Relaxed crystal structures

Rb2Al2O(BO3)2 (P312), relaxed in r2SCAN:
{"group": "P312", "cell": {"a": 10.076, "c": 8.729}, "sites": [["Rb", "3j", 0.8462, 0.1538, 0], ["Rb", "1c", "1/3", "2/3", 0], ["Rb", "3k", 0.8259, 0.1741, 0.5], ["Rb", "1d", "1/3", "2/3", 0.5], ["Al", "2g", 0, 0, 0.3035], ["Al", "6l", 0.4994, 0.4975, 0.1976], ["B", "6l", 0.1644, 0.3342, 0.2545], ["B", "2i", "2/3", "1/3", 0.2625], ["O", "6l", 0.1273, 0.1842, 0.2341], ["O", "6l", 0.6355, 0.1843, 0.2657], ["O", "6l", 0.1328, 0.6851, 0.2612], ["O", "6l", 0.6304, 0.6803, 0.2679], ["O", "3j", 0.501, 0.499, 0], ["O", "1b", 0, 0, 0.5]]}

SrAlO(BO3) (Pccn), relaxed in PBEsol:
{"group": "Pccn", "cell": {"a": 15.174, "b": 8.83, "c": 5.715}, "sites": [["Sr", "8e", 0.851, 0.8853, 0.6019], ["Al", "8e", 0.0501, 0.7599, 0.1388], ["B", "8e", 0.1417, 0.9787, 0.8788], ["O", "8e", 0.9848, 0.7733, 0.3905], ["O", "8e", 0.1207, 0.8994, 0.6766], ["O", "8e", 0.1149, 0.9239, 0.0953], ["O", "8e", 0.1881, 0.111, 0.8634]]}

Rb2Al2O(BO3)2 (P-31c), relaxed in r2SCAN:
{"group": "P-31c", "cell": {"a": 5.056, "c": 17.219}, "sites": [["Rb", "2a", 0, 0, 0.25], ["Rb", "2b", 0, 0, 0], ["Al", "4f", "1/3", "2/3", 0.1496], ["B", "4f", "2/3", "1/3", 0.1172], ["O", "12i", 0.4372, 0.4036, 0.1164], ["O", "2c", "1/3", "2/3", 0.25]]}

Rb2AlB3O7 (P21/c), relaxed in r2SCAN:
{"group": "P2_1/n", "cell": {"a": 12.834, "b": 6.643, "c": 9.07, "beta": 114.64}, "sites": [["Rb", "4e", 0.3618, 0.1051, 0.3901], ["Rb", "4e", 0.8552, 0.1485, 0.3783], ["B", "4e", 0.1271, 0.0592, 0.9512], ["Al", "4e", 0.6386, 0.1261, 0.9715], ["B", "4e", 0.0769, 0.0997, 0.2071], ["B", "4e", 0.5564, 0.1603, 0.2283], ["O", "4e", 0.0838, 0.2639, 0.8814], ["O", "4e", 0.638, 0.348, 0.8679], ["O", "4e", 0.1412, 0.0619, 0.1221], ["O", "4e", 0.6154, 0.2139, 0.1388], ["O", "4e", 0.0399, 0.9089, 0.8519], ["O", "4e", 0.5317, 0.9746, 0.8326], ["O", "4e", 0.2346, 0.006, 0.949]]}
